Relaxed structures from a DFT study of adsorbed atomic S on the (111) surface of Ag (Fm-3m); unreconstructed, with the B step (close-packed, with a triangular microfacet), on the vicinal (332) surface with terraces 13.2 Å wide, one S per 8.6 Å of step

They can include metastable forms, forms that only their symmetry keeps from distorting, and reference structures, such as a clean host or a free molecule. Many lattices were held, and may come from another functional.

A slab (81 Ag and 1 S atoms), relaxed in PBEsol with the first 39 atoms held:
82
Lattice="8.6026 0 0 0 13.4499 0 0 0 25.2" pbc="T T F"
Ag 1.434 8.559 5.48
Ag 4.301 8.559 5.48
Ag 7.169 8.559 5.48
Ag 0 11.004 5.912
Ag 2.868 11.004 5.912
Ag 5.735 11.004 5.912
Ag 1.434 0 6.345
Ag 4.301 0 6.345
Ag 7.169 0 6.345
Ag 0 2.445 6.777
Ag 2.868 2.445 6.777
Ag 5.735 2.445 6.777
Ag 1.434 4.891 7.209
Ag 4.301 4.891 7.209
Ag 7.169 4.891 7.209
Ag 0 7.336 7.642
Ag 2.868 7.336 7.642
Ag 5.735 7.336 7.642
Ag 1.434 9.782 8.074
Ag 4.301 9.782 8.074
Ag 7.169 9.782 8.074
Ag 0 12.227 8.506
Ag 2.868 12.227 8.506
Ag 5.735 12.227 8.506
Ag 1.434 1.223 8.939
Ag 4.301 1.223 8.939
Ag 7.169 1.223 8.939
Ag 0 3.668 9.371
Ag 2.868 3.668 9.371
Ag 5.735 3.668 9.371
Ag 1.434 6.114 9.803
Ag 4.301 6.114 9.803
Ag 7.169 6.114 9.803
Ag 0 8.559 10.235
Ag 2.868 8.559 10.235
Ag 5.735 8.559 10.235
Ag 1.434 11.004 10.668
Ag 4.301 11.004 10.668
Ag 7.169 11.004 10.668
Ag 0.004 13.447 11.083
Ag 2.863 13.447 11.083
Ag 5.735 13.442 11.079
Ag 1.434 2.449 11.496
Ag 4.303 2.44 11.503
Ag 7.168 2.44 11.503
Ag 0.002 4.896 11.932
Ag 2.866 4.896 11.932
Ag 5.735 4.893 11.927
Ag 1.434 7.339 12.392
Ag 4.301 7.319 12.378
Ag 7.169 7.319 12.378
Ag 2.872 9.772 12.821
Ag 5.735 9.76 12.802
Ag 8.598 9.772 12.821
Ag 4.29 12.21 13.225
Ag 7.18 12.21 13.225
Ag 1.434 12.207 13.251
Ag 0.012 1.215 13.649
Ag 2.856 1.215 13.649
Ag 5.735 1.208 13.644
Ag 1.434 3.688 14.049
Ag 4.305 3.686 14.041
Ag 7.165 3.686 14.041
Ag 2.869 6.169 14.567
Ag 5.735 6.162 14.56
Ag 8.602 6.169 14.567
Ag 1.434 8.564 14.988
Ag 4.313 8.558 14.969
Ag 7.157 8.558 14.969
Ag 5.735 10.998 15.346
Ag 2.937 10.961 15.431
Ag 8.533 10.961 15.431
Ag 4.318 13.448 15.796
Ag 7.152 13.448 15.796
Ag 1.434 0.067 15.871
Ag 2.878 2.441 16.19
Ag 5.735 2.415 16.204
Ag 8.593 2.441 16.19
Ag 1.434 4.83 16.572
Ag 4.305 4.824 16.563
Ag 7.165 4.824 16.563
S 1.434 11.522 17.229

A slab (81 Ag and 1 S atoms), relaxed in PBEsol with the first 39 atoms held:
82
Lattice="8.6026 0 0 0 13.4499 0 0 0 25.2" pbc="T T F"
Ag 1.434 8.559 5.48
Ag 4.301 8.559 5.48
Ag 7.169 8.559 5.48
Ag 0 11.004 5.912
Ag 2.868 11.004 5.912
Ag 5.735 11.004 5.912
Ag 1.434 0 6.345
Ag 4.301 0 6.345
Ag 7.169 0 6.345
Ag 0 2.445 6.777
Ag 2.868 2.445 6.777
Ag 5.735 2.445 6.777
Ag 1.434 4.891 7.209
Ag 4.301 4.891 7.209
Ag 7.169 4.891 7.209
Ag 0 7.336 7.642
Ag 2.868 7.336 7.642
Ag 5.735 7.336 7.642
Ag 1.434 9.782 8.074
Ag 4.301 9.782 8.074
Ag 7.169 9.782 8.074
Ag 0 12.227 8.506
Ag 2.868 12.227 8.506
Ag 5.735 12.227 8.506
Ag 1.434 1.223 8.939
Ag 4.301 1.223 8.939
Ag 7.169 1.223 8.939
Ag 0 3.668 9.371
Ag 2.868 3.668 9.371
Ag 5.735 3.668 9.371
Ag 1.434 6.114 9.803
Ag 4.301 6.114 9.803
Ag 7.169 6.114 9.803
Ag 0 8.559 10.235
Ag 2.868 8.559 10.235
Ag 5.735 8.559 10.235
Ag 1.434 11.004 10.668
Ag 4.301 11.004 10.668
Ag 7.169 11.004 10.668
Ag 0 13.445 11.078
Ag 2.869 13.446 11.082
Ag 5.733 13.446 11.082
Ag 1.432 2.443 11.496
Ag 4.301 2.434 11.512
Ag 7.17 2.443 11.496
Ag 0 4.89 11.933
Ag 2.867 4.891 11.93
Ag 5.736 4.891 11.93
Ag 1.433 7.318 12.374
Ag 4.301 7.327 12.379
Ag 7.169 7.318 12.374
Ag 0 9.766 12.827
Ag 2.862 9.765 12.81
Ag 5.741 9.765 12.81
Ag 1.426 12.214 13.239
Ag 4.301 12.22 13.229
Ag 7.176 12.214 13.239
Ag 0 1.206 13.651
Ag 2.848 1.212 13.656
Ag 5.754 1.212 13.656
Ag 4.301 3.693 14.04
Ag 1.435 3.674 14.051
Ag 7.168 3.674 14.051
Ag 0 6.156 14.559
Ag 2.87 6.167 14.56
Ag 5.732 6.167 14.56
Ag 1.45 8.546 14.967
Ag 7.152 8.546 14.967
Ag 4.301 8.575 14.988
Ag 0 10.888 15.403
Ag 2.883 11.001 15.372
Ag 5.72 11.001 15.372
Ag 4.301 0.008 15.774
Ag 1.516 0.036 15.862
Ag 7.086 0.036 15.862
Ag 0 2.435 16.196
Ag 2.883 2.449 16.2
Ag 5.719 2.449 16.2
Ag 1.437 4.832 16.564
Ag 4.301 4.847 16.569
Ag 7.166 4.832 16.564
S 0 12.32 17.325

A slab (81 Ag and 1 S atoms), relaxed in PBEsol with the first 39 atoms held:
82
Lattice="8.6026 0 0 0 13.4499 0 0 0 25.2" pbc="T T F"
Ag 1.434 8.559 5.48
Ag 4.301 8.559 5.48
Ag 7.169 8.559 5.48
Ag 0 11.004 5.912
Ag 2.868 11.004 5.912
Ag 5.735 11.004 5.912
Ag 1.434 0 6.345
Ag 4.301 0 6.345
Ag 7.169 0 6.345
Ag 0 2.445 6.777
Ag 2.868 2.445 6.777
Ag 5.735 2.445 6.777
Ag 1.434 4.891 7.209
Ag 4.301 4.891 7.209
Ag 7.169 4.891 7.209
Ag 0 7.336 7.642
Ag 2.868 7.336 7.642
Ag 5.735 7.336 7.642
Ag 1.434 9.782 8.074
Ag 4.301 9.782 8.074
Ag 7.169 9.782 8.074
Ag 0 12.227 8.506
Ag 2.868 12.227 8.506
Ag 5.735 12.227 8.506
Ag 1.434 1.223 8.939
Ag 4.301 1.223 8.939
Ag 7.169 1.223 8.939
Ag 0 3.668 9.371
Ag 2.868 3.668 9.371
Ag 5.735 3.668 9.371
Ag 1.434 6.114 9.803
Ag 4.301 6.114 9.803
Ag 7.169 6.114 9.803
Ag 0 8.559 10.235
Ag 2.868 8.559 10.235
Ag 5.735 8.559 10.235
Ag 1.434 11.004 10.668
Ag 4.301 11.004 10.668
Ag 7.169 11.004 10.668
Ag 0 0.003 11.084
Ag 2.868 0.003 11.084
Ag 5.735 0.001 11.077
Ag 1.434 2.443 11.521
Ag 4.3 2.447 11.502
Ag 7.17 2.447 11.502
Ag 0.002 4.894 11.937
Ag 2.865 4.894 11.937
Ag 5.735 4.888 11.936
Ag 1.434 7.33 12.37
Ag 4.304 7.319 12.381
Ag 7.166 7.319 12.381
Ag 0.004 9.753 12.809
Ag 2.864 9.753 12.809
Ag 5.735 9.75 12.807
Ag 1.434 12.224 13.223
Ag 4.301 12.206 13.212
Ag 7.169 12.206 13.212
Ag 5.735 1.21 13.631
Ag 2.873 1.233 13.676
Ag 8.597 1.233 13.676
Ag 1.434 3.689 14.094
Ag 4.287 3.672 14.062
Ag 7.183 3.672 14.062
Ag 0.002 6.182 14.554
Ag 2.866 6.182 14.554
Ag 5.735 6.168 14.574
Ag 1.434 8.571 15.011
Ag 4.301 8.58 14.989
Ag 7.169 8.58 14.989
Ag -0.001 10.993 15.378
Ag 2.868 10.993 15.378
Ag 5.735 10.993 15.377
Ag 1.434 13.39 15.797
Ag 4.307 13.4 15.782
Ag 7.163 13.4 15.782
Ag 5.735 2.374 16.166
Ag 2.911 2.344 16.304
Ag 8.559 2.344 16.304
Ag 4.317 4.81 16.561
Ag 7.153 4.81 16.561
Ag 1.434 4.971 16.585
S 1.434 3.11 18.082

A slab (81 Ag and 1 S atoms), relaxed in PBEsol with the first 39 atoms held:
82
Lattice="8.6026 0 0 0 13.4499 0 0 0 25.2" pbc="T T F"
Ag 1.434 8.559 5.48
Ag 4.301 8.559 5.48
Ag 7.169 8.559 5.48
Ag 0 11.004 5.912
Ag 2.868 11.004 5.912
Ag 5.735 11.004 5.912
Ag 1.434 0 6.345
Ag 4.301 0 6.345
Ag 7.169 0 6.345
Ag 0 2.445 6.777
Ag 2.868 2.445 6.777
Ag 5.735 2.445 6.777
Ag 1.434 4.891 7.209
Ag 4.301 4.891 7.209
Ag 7.169 4.891 7.209
Ag 0 7.336 7.642
Ag 2.868 7.336 7.642
Ag 5.735 7.336 7.642
Ag 1.434 9.782 8.074
Ag 4.301 9.782 8.074
Ag 7.169 9.782 8.074
Ag 0 12.227 8.506
Ag 2.868 12.227 8.506
Ag 5.735 12.227 8.506
Ag 1.434 1.223 8.939
Ag 4.301 1.223 8.939
Ag 7.169 1.223 8.939
Ag 0 3.668 9.371
Ag 2.868 3.668 9.371
Ag 5.735 3.668 9.371
Ag 1.434 6.114 9.803
Ag 4.301 6.114 9.803
Ag 7.169 6.114 9.803
Ag 0 8.559 10.235
Ag 2.868 8.559 10.235
Ag 5.735 8.559 10.235
Ag 1.434 11.004 10.668
Ag 4.301 11.004 10.668
Ag 7.169 11.004 10.668
Ag 0.001 0.002 11.074
Ag 2.867 0.002 11.074
Ag 5.735 0.004 11.07
Ag 1.434 2.461 11.505
Ag 4.301 2.457 11.504
Ag 7.169 2.457 11.504
Ag 5.735 4.902 11.937
Ag 0.002 4.917 11.963
Ag 2.866 4.917 11.963
Ag 1.434 7.338 12.399
Ag 4.294 7.329 12.401
Ag 7.176 7.329 12.401
Ag 2.87 9.778 12.798
Ag 5.735 9.763 12.807
Ag 8.6 9.778 12.798
Ag 1.434 12.22 13.219
Ag 4.31 12.227 13.208
Ag 7.16 12.227 13.208
Ag 2.871 1.213 13.63
Ag 5.735 1.236 13.634
Ag 8.599 1.213 13.63
Ag 1.434 3.68 14.07
Ag 4.29 3.696 14.064
Ag 7.18 3.696 14.064
Ag 2.886 6.193 14.624
Ag 5.735 6.175 14.576
Ag 8.584 6.193 14.624
Ag 4.318 8.623 14.99
Ag 7.152 8.623 14.99
Ag 1.434 8.733 14.971
Ag 5.735 11.03 15.382
Ag 2.891 11.067 15.376
Ag 8.58 11.067 15.376
Ag 1.434 13.429 15.802
Ag 4.315 13.437 15.792
Ag 7.155 13.437 15.792
Ag 2.88 2.349 16.21
Ag 8.59 2.349 16.21
Ag 5.735 2.392 16.206
Ag 4.318 4.771 16.593
Ag 7.152 4.771 16.593
Ag 1.434 4.618 16.674
S 1.434 7.009 16.663

A slab (81 Ag and 1 S atoms), relaxed in PBEsol with the first 39 atoms held:
82
Lattice="8.6026 0 0 0 13.4499 0 0 0 25.2" pbc="T T F"
Ag 1.434 8.559 5.48
Ag 4.301 8.559 5.48
Ag 7.169 8.559 5.48
Ag 0 11.004 5.912
Ag 2.868 11.004 5.912
Ag 5.735 11.004 5.912
Ag 1.434 0 6.345
Ag 4.301 0 6.345
Ag 7.169 0 6.345
Ag 0 2.445 6.777
Ag 2.868 2.445 6.777
Ag 5.735 2.445 6.777
Ag 1.434 4.891 7.209
Ag 4.301 4.891 7.209
Ag 7.169 4.891 7.209
Ag 0 7.336 7.642
Ag 2.868 7.336 7.642
Ag 5.735 7.336 7.642
Ag 1.434 9.782 8.074
Ag 4.301 9.782 8.074
Ag 7.169 9.782 8.074
Ag 0 12.227 8.506
Ag 2.868 12.227 8.506
Ag 5.735 12.227 8.506
Ag 1.434 1.223 8.939
Ag 4.301 1.223 8.939
Ag 7.169 1.223 8.939
Ag 0 3.668 9.371
Ag 2.868 3.668 9.371
Ag 5.735 3.668 9.371
Ag 1.434 6.114 9.803
Ag 4.301 6.114 9.803
Ag 7.169 6.114 9.803
Ag 0 8.559 10.235
Ag 2.868 8.559 10.235
Ag 5.735 8.559 10.235
Ag 1.434 11.004 10.668
Ag 4.301 11.004 10.668
Ag 7.169 11.004 10.668
Ag 0 0.007 11.09
Ag 2.867 0.002 11.08
Ag 5.735 0.002 11.08
Ag 1.429 2.45 11.514
Ag 4.301 2.449 11.508
Ag 7.173 2.45 11.514
Ag 0 4.898 11.94
Ag 2.869 4.895 11.935
Ag 5.734 4.895 11.935
Ag 1.433 7.324 12.383
Ag 4.301 7.321 12.38
Ag 7.169 7.324 12.383
Ag 0 9.757 12.807
Ag 2.868 9.756 12.807
Ag 5.735 9.756 12.807
Ag 1.433 12.211 13.212
Ag 4.301 12.216 13.219
Ag 7.169 12.211 13.212
Ag 2.862 1.225 13.645
Ag 5.741 1.225 13.645
Ag 0 1.241 13.685
Ag 1.426 3.701 14.087
Ag 4.301 3.69 14.06
Ag 7.177 3.701 14.087
Ag 0 6.176 14.577
Ag 2.862 6.18 14.57
Ag 5.741 6.18 14.57
Ag 1.435 8.582 14.998
Ag 4.301 8.586 14.984
Ag 7.167 8.582 14.998
Ag 0 10.992 15.382
Ag 2.871 10.999 15.383
Ag 5.732 10.999 15.383
Ag 1.445 13.392 15.782
Ag 4.301 13.418 15.798
Ag 7.157 13.392 15.782
Ag 2.876 2.392 16.194
Ag 5.727 2.392 16.194
Ag 0 2.294 16.282
Ag 4.301 4.827 16.549
Ag 1.516 4.902 16.622
Ag 7.086 4.902 16.622
S 0 3.847 18.139

A slab (81 Ag and 1 S atoms), relaxed in PBEsol with the first 39 atoms held:
82
Lattice="8.6026 0 0 0 13.4499 0 0 0 25.2" pbc="T T F"
Ag 1.434 8.559 5.48
Ag 4.301 8.559 5.48
Ag 7.169 8.559 5.48
Ag 0 11.004 5.912
Ag 2.868 11.004 5.912
Ag 5.735 11.004 5.912
Ag 1.434 0 6.345
Ag 4.301 0 6.345
Ag 7.169 0 6.345
Ag 0 2.445 6.777
Ag 2.868 2.445 6.777
Ag 5.735 2.445 6.777
Ag 1.434 4.891 7.209
Ag 4.301 4.891 7.209
Ag 7.169 4.891 7.209
Ag 0 7.336 7.642
Ag 2.868 7.336 7.642
Ag 5.735 7.336 7.642
Ag 1.434 9.782 8.074
Ag 4.301 9.782 8.074
Ag 7.169 9.782 8.074
Ag 0 12.227 8.506
Ag 2.868 12.227 8.506
Ag 5.735 12.227 8.506
Ag 1.434 1.223 8.939
Ag 4.301 1.223 8.939
Ag 7.169 1.223 8.939
Ag 0 3.668 9.371
Ag 2.868 3.668 9.371
Ag 5.735 3.668 9.371
Ag 1.434 6.114 9.803
Ag 4.301 6.114 9.803
Ag 7.169 6.114 9.803
Ag 0 8.559 10.235
Ag 2.868 8.559 10.235
Ag 5.735 8.559 10.235
Ag 1.434 11.004 10.668
Ag 4.301 11.004 10.668
Ag 7.169 11.004 10.668
Ag 0 13.439 11.08
Ag 2.866 13.443 11.083
Ag 5.736 13.443 11.083
Ag 1.434 2.431 11.501
Ag 4.301 2.44 11.51
Ag 7.169 2.431 11.501
Ag 0 4.879 11.921
Ag 2.867 4.891 11.932
Ag 5.736 4.891 11.932
Ag 1.443 7.341 12.36
Ag 4.301 7.339 12.371
Ag 7.159 7.341 12.36
Ag 2.84 9.74 12.847
Ag 5.762 9.74 12.847
Ag 0 9.74 12.853
Ag 1.436 12.205 13.23
Ag 4.301 12.193 13.218
Ag 7.166 12.205 13.23
Ag 0 1.204 13.643
Ag 2.872 1.202 13.645
Ag 5.731 1.202 13.645
Ag 1.442 3.663 14.06
Ag 4.301 3.668 14.057
Ag 7.161 3.663 14.06
Ag 0 6.11 14.394
Ag 2.893 6.164 14.519
Ag 5.71 6.164 14.519
Ag 4.301 8.591 14.997
Ag 1.451 8.562 15.127
Ag 7.151 8.562 15.127
Ag 0 11.028 15.393
Ag 2.866 11.019 15.393
Ag 5.736 11.019 15.393
Ag 4.301 0.005 15.799
Ag 1.435 13.447 15.811
Ag 7.168 13.447 15.811
Ag 0 2.438 16.205
Ag 2.843 2.44 16.213
Ag 5.76 2.44 16.213
Ag 4.301 4.818 16.552
Ag 1.458 4.9 16.586
Ag 7.144 4.9 16.586
S 0 7.014 16.729

A slab (81 Ag and 1 S atoms), relaxed in PBEsol with the first 39 atoms held:
82
Lattice="8.6026 0 0 0 13.4499 0 0 0 25.2" pbc="T T F"
Ag 1.434 8.559 5.48
Ag 4.301 8.559 5.48
Ag 7.169 8.559 5.48
Ag 0 11.004 5.912
Ag 2.868 11.004 5.912
Ag 5.735 11.004 5.912
Ag 1.434 0 6.345
Ag 4.301 0 6.345
Ag 7.169 0 6.345
Ag 0 2.445 6.777
Ag 2.868 2.445 6.777
Ag 5.735 2.445 6.777
Ag 1.434 4.891 7.209
Ag 4.301 4.891 7.209
Ag 7.169 4.891 7.209
Ag 0 7.336 7.642
Ag 2.868 7.336 7.642
Ag 5.735 7.336 7.642
Ag 1.434 9.782 8.074
Ag 4.301 9.782 8.074
Ag 7.169 9.782 8.074
Ag 0 12.227 8.506
Ag 2.868 12.227 8.506
Ag 5.735 12.227 8.506
Ag 1.434 1.223 8.939
Ag 4.301 1.223 8.939
Ag 7.169 1.223 8.939
Ag 0 3.668 9.371
Ag 2.868 3.668 9.371
Ag 5.735 3.668 9.371
Ag 1.434 6.114 9.803
Ag 4.301 6.114 9.803
Ag 7.169 6.114 9.803
Ag 0 8.559 10.235
Ag 2.868 8.559 10.235
Ag 5.735 8.559 10.235
Ag 1.434 11.004 10.668
Ag 4.301 11.004 10.668
Ag 7.169 11.004 10.668
Ag 2.868 0.005 11.087
Ag 0.002 13.448 11.078
Ag 5.734 13.448 11.078
Ag 1.436 2.452 11.507
Ag 4.299 2.452 11.507
Ag 7.169 2.451 11.509
Ag 0 4.899 11.931
Ag 5.735 4.899 11.931
Ag 2.868 4.896 11.95
Ag 1.437 7.323 12.396
Ag 4.298 7.323 12.396
Ag 7.169 7.327 12.38
Ag 0.002 9.762 12.806
Ag 2.868 9.763 12.81
Ag 5.733 9.762 12.806
Ag 1.436 12.219 13.221
Ag 4.299 12.219 13.221
Ag 7.169 12.213 13.219
Ag 0.001 1.218 13.637
Ag 5.735 1.218 13.637
Ag 2.868 1.246 13.66
Ag 1.422 3.706 14.078
Ag 4.313 3.706 14.078
Ag 7.169 3.692 14.056
Ag 2.868 6.169 14.605
Ag 5.737 6.177 14.565
Ag 8.601 6.177 14.565
Ag 1.433 8.596 14.987
Ag 4.302 8.596 14.987
Ag 7.169 8.596 14.981
Ag 0.004 11.015 15.384
Ag 2.868 11.015 15.386
Ag 5.731 11.015 15.384
Ag 1.438 13.434 15.799
Ag 4.297 13.434 15.799
Ag 7.169 13.416 15.799
Ag 2.868 2.417 16.221
Ag 5.742 2.379 16.186
Ag 8.596 2.379 16.186
Ag 7.169 4.792 16.547
Ag 1.333 4.815 16.647
Ag 4.402 4.815 16.647
S 2.868 5.444 18.256

A slab (81 Ag and 1 S atoms), relaxed in PBEsol with the first 39 atoms held:
82
Lattice="8.6026 0 0 0 13.4499 0 0 0 25.2" pbc="T T F"
Ag 1.434 8.559 5.48
Ag 4.301 8.559 5.48
Ag 7.169 8.559 5.48
Ag 0 11.004 5.912
Ag 2.868 11.004 5.912
Ag 5.735 11.004 5.912
Ag 1.434 0 6.345
Ag 4.301 0 6.345
Ag 7.169 0 6.345
Ag 0 2.445 6.777
Ag 2.868 2.445 6.777
Ag 5.735 2.445 6.777
Ag 1.434 4.891 7.209
Ag 4.301 4.891 7.209
Ag 7.169 4.891 7.209
Ag 0 7.336 7.642
Ag 2.868 7.336 7.642
Ag 5.735 7.336 7.642
Ag 1.434 9.782 8.074
Ag 4.301 9.782 8.074
Ag 7.169 9.782 8.074
Ag 0 12.227 8.506
Ag 2.868 12.227 8.506
Ag 5.735 12.227 8.506
Ag 1.434 1.223 8.939
Ag 4.301 1.223 8.939
Ag 7.169 1.223 8.939
Ag 0 3.668 9.371
Ag 2.868 3.668 9.371
Ag 5.735 3.668 9.371
Ag 1.434 6.114 9.803
Ag 4.301 6.114 9.803
Ag 7.169 6.114 9.803
Ag 0 8.559 10.235
Ag 2.868 8.559 10.235
Ag 5.735 8.559 10.235
Ag 1.434 11.004 10.668
Ag 4.301 11.004 10.668
Ag 7.169 11.004 10.668
Ag 0.001 -0.001 11.071
Ag 2.866 -0.001 11.071
Ag 5.735 13.441 11.08
Ag 1.434 2.448 11.501
Ag 4.3 2.446 11.499
Ag 7.17 2.446 11.499
Ag 0 4.9 11.923
Ag 2.868 4.9 11.923
Ag 5.735 4.909 11.931
Ag 1.434 7.347 12.413
Ag 4.298 7.341 12.385
Ag 7.172 7.341 12.385
Ag 0.006 9.775 12.823
Ag 2.862 9.775 12.823
Ag 5.735 9.78 12.816
Ag 1.434 12.215 13.226
Ag 4.285 12.224 13.225
Ag 7.185 12.224 13.225
Ag 0 1.22 13.638
Ag 2.868 1.22 13.638
Ag 5.735 1.236 13.623
Ag 1.434 3.683 14.042
Ag 4.304 3.691 14.04
Ag 7.167 3.691 14.04
Ag 2.88 6.157 14.543
Ag 8.591 6.157 14.543
Ag 5.735 6.185 14.565
Ag 1.434 8.497 15.037
Ag 4.317 8.593 14.98
Ag 7.153 8.593 14.98
Ag 2.962 11.084 15.424
Ag 5.735 11.058 15.356
Ag 8.508 11.084 15.424
Ag 1.434 0.034 15.792
Ag 4.319 0.05 15.79
Ag 7.151 0.05 15.79
Ag 2.869 2.432 16.203
Ag 5.735 2.443 16.2
Ag 8.602 2.432 16.203
Ag 1.434 4.833 16.55
Ag 4.3 4.834 16.556
Ag 7.17 4.834 16.556
S 1.434 10.009 16.925
